Relaxed surfaces of Cs2TlAlF6 (Fm-3m)

Miller indices refer to the conventional cell with roughly a = 9.0 Å. A slab's termination, or an adsorbate's site, needn't be the most stable one. Unless it was free, the lattice is the bulk crystal's, which may come from another functional.

A (111) slab (6 Al, 12 Cs, 36 F and 6 Tl atoms), relaxed in r2SCAN+rVV10:
60
Lattice="6.3428 0 0 0 10.9861 0 0 0 31.9167" pbc="T T F"
Tl 0 3.667 8.349
Cs 3.171 1.634 9.627
F 3.171 6.838 9.637
Cs 0 7.563 9.558
F 1.837 4.585 9.701
F 4.506 4.585 9.701
F 0 1.655 9.771
F 1.29 10.339 9.777
F 5.053 10.339 9.777
Al 3.171 5.426 10.7
Al 0 0.066 10.781
F 1.873 6.179 11.748
F 4.47 6.179 11.748
F 3.171 3.966 11.786
F 1.271 0.821 11.852
F 5.071 0.821 11.852
Cs 3.171 9.117 11.89
F 0 9.564 11.864
Cs 0 3.685 12.172
Tl 3.171 1.815 13.415
Tl 0 7.341 13.366
Cs 3.171 5.503 14.621
Cs 0 10.979 14.658
F 1.284 2.928 14.912
F 5.059 2.928 14.912
F 0 5.158 14.916
F 1.882 8.402 14.91
F 4.461 8.402 14.91
F 3.171 10.628 14.904
Al 0 3.662 15.958
Al 3.171 9.155 15.958
F 0 2.166 17.001
F 1.284 4.396 17.005
F 5.059 4.396 17.005
F 3.171 7.682 17.012
F 1.882 9.908 17.007
F 4.461 9.908 17.007
Cs 3.171 1.821 17.295
Cs 0 7.331 17.259
Tl 3.171 5.509 18.502
Tl 0 10.97 18.551
Cs 0 3.639 19.745
Cs 3.171 9.193 20.027
F 3.171 3.358 20.131
F 1.271 6.503 20.065
F 5.071 6.503 20.065
F 0 8.746 20.052
F 1.873 1.145 20.168
F 4.47 1.145 20.168
Al 0 7.258 21.135
Al 3.171 1.898 21.217
F 0 5.669 22.146
F 1.29 7.971 22.14
F 5.053 7.971 22.14
F 1.837 2.739 22.216
F 4.506 2.739 22.216
F 3.171 0.486 22.279
Cs 3.171 5.69 22.289
Cs 0 10.747 22.359
Tl 0 3.657 23.567

A (110) slab (4 Al, 8 Cs, 24 F and 4 Tl atoms), relaxed in r2SCAN+rVV10:
40
Lattice="6.3428 0 0 0 8.9701 0 0 0 28.4646" pbc="T T F"
F 1.319 0 8.479
F 5.023 0 8.479
Cs 3.171 2.003 9.411
Tl 0 4.485 9.405
Cs 3.171 6.967 9.411
Al 0 0 9.652
F 0 1.852 9.768
F 0 7.118 9.768
F 1.279 0 11.008
F 5.063 0 11.008
F 1.867 4.485 11.098
F 4.476 4.485 11.098
F 3.171 2.674 12.395
Al 3.171 4.485 12.411
F 3.171 6.296 12.395
Cs 0 2.207 12.728
Cs 0 6.763 12.728
Tl 3.171 0 12.757
F 1.888 4.485 13.689
F 4.454 4.485 13.689
F 1.283 0 14.776
F 5.06 0 14.776
Cs 3.171 2.278 15.737
Tl 0 4.485 15.707
Cs 3.171 6.692 15.737
Al 0 0 16.053
F 0 1.811 16.069
F 0 7.159 16.069
F 1.305 0 17.367
F 5.038 0 17.367
F 1.892 4.485 17.456
F 4.451 4.485 17.456
F 3.171 2.633 18.697
F 3.171 6.337 18.697
Al 3.171 4.485 18.813
Tl 3.171 0 19.06
Cs 0 2.482 19.053
Cs 0 6.489 19.053
F 1.852 4.485 19.985
F 4.491 4.485 19.985

A (100) slab (3 Al, 6 Cs, 18 F and 3 Tl atoms), relaxed in r2SCAN+rVV10 with the first 10 atoms held:
30
Lattice="6.3428 0 0 0 6.3428 0 0 0 28.0177" pbc="T T F"
F 3.171 3.171 12.675
Cs 3.171 0 13.1
Cs 0 3.171 13.1
F 0 0 13.525
Al 0 0 15.343
F 1.285 1.285 15.343
F 5.058 1.285 15.343
Tl 3.171 3.171 15.343
F 1.285 5.058 15.343
F 5.058 5.058 15.343
F 0 0 8.326
Cs 3.171 0 8.738
Cs 0 3.171 8.738
F 3.171 3.171 9.014
Tl 0 0 10.809
F 1.89 1.89 10.836
F 4.453 1.89 10.836
Al 3.171 3.171 10.839
F 1.89 4.453 10.836
F 4.453 4.453 10.836
F 0 0 17.198
Cs 3.171 0 17.608
Cs 0 3.171 17.608
F 3.171 3.171 17.858
Al 3.171 3.171 19.598
F 1.932 1.932 19.831
F 4.411 1.932 19.831
F 1.932 4.411 19.831
F 4.411 4.411 19.831
Tl 0 0 20.131

A (100) slab (3 Al, 6 Cs, 18 F and 3 Tl atoms), relaxed in r2SCAN+rVV10:
30
Lattice="6.3428 0 0 0 6.3428 0 0 0 29.8352" pbc="T T F"
Cs 3.171 0 8.572
F 0 0 8.73
Al 0 0 10.502
Tl 3.171 3.171 10.486
F 1.324 1.274 10.568
F 5.019 1.274 10.568
F 1.324 5.069 10.568
F 5.019 5.069 10.568
F 0 0 12.326
Cs 0 3.171 12.659
Cs 3.171 0 12.76
F 3.171 3.171 13.056
Tl 0 0 14.918
F 1.897 1.898 14.918
F 4.446 1.898 14.918
Al 3.171 3.171 14.918
F 1.897 4.445 14.918
F 4.446 4.445 14.918
F 3.171 3.171 16.779
Cs 3.171 0 17.075
Cs 0 3.171 17.176
F 0 0 17.509
Al 0 0 19.333
F 1.324 1.274 19.267
F 5.019 1.274 19.267
Tl 3.171 3.171 19.349
F 1.324 5.069 19.267
F 5.019 5.069 19.267
F 0 0 21.105
Cs 3.171 0 21.263

A (111) slab (8 Al, 16 Cs, 48 F and 8 Tl atoms), relaxed in r2SCAN+rVV10 with the first 22 atoms held:
80
Lattice="6.3428 0 0 0 10.9861 0 0 0 37.0956" pbc="T T F"
Al 0 3.662 15.958
Al 3.171 9.155 15.958
F 0 2.178 17.008
F 1.285 4.404 17.008
F 5.058 4.404 17.008
F 3.171 7.671 17.008
F 1.886 9.897 17.008
F 4.457 9.897 17.008
Cs 3.171 1.831 17.253
Cs 0 7.324 17.253
Tl 0 0 18.548
Tl 3.171 5.493 18.548
Cs 0 3.662 19.843
Cs 3.171 9.155 19.843
F 1.886 1.089 20.088
F 4.457 1.089 20.088
F 3.171 3.315 20.088
F 1.285 6.582 20.088
F 5.058 6.582 20.088
F 0 8.808 20.088
Al 3.171 1.831 21.137
Al 0 7.324 21.137
Tl 0 3.666 8.344
Cs 0 7.562 9.549
Cs 3.171 1.63 9.62
F 3.171 6.843 9.637
F 1.838 4.588 9.693
F 4.505 4.588 9.693
F 0 1.655 9.771
F 1.29 10.339 9.769
F 5.053 10.339 9.769
Al 3.171 5.426 10.695
Al 0 0.063 10.777
F 1.873 6.176 11.745
F 4.47 6.176 11.745
F 1.272 0.815 11.849
F 5.071 0.815 11.849
F 3.171 3.963 11.777
Cs 3.171 9.115 11.884
F 0 9.558 11.855
Cs 0 3.685 12.17
Tl 3.171 1.816 13.404
Tl 0 7.339 13.362
Cs 3.171 5.503 14.633
Cs 0 10.978 14.662
F 1.284 2.929 14.911
F 5.059 2.929 14.911
F 0 5.158 14.915
F 1.882 8.404 14.907
F 4.46 8.404 14.907
F 3.171 10.631 14.907
F 3.171 0.335 22.181
F 1.887 2.564 22.185
F 4.456 2.564 22.185
F 0 5.848 22.189
F 1.289 8.075 22.188
F 5.054 8.075 22.188
Cs 3.171 5.502 22.434
Cs 0 10.976 22.463
Tl 0 3.677 23.691
Tl 3.171 9.14 23.733
Cs 3.171 1.808 24.926
F 1.899 4.678 25.246
F 4.443 4.678 25.246
F 3.171 6.921 25.24
Cs 0 7.365 25.212
F 0 1.53 25.318
F 1.299 10.303 25.351
F 5.044 10.303 25.351
Al 3.171 5.43 26.319
Al 0 0.067 26.4
F 3.171 3.838 27.325
F 1.882 6.14 27.327
F 4.461 6.14 27.327
F 1.334 0.906 27.402
F 5.009 0.906 27.402
Cs 0 3.863 27.475
Cs 3.171 8.917 27.547
F 0 9.636 27.458
Tl 3.171 1.827 28.751
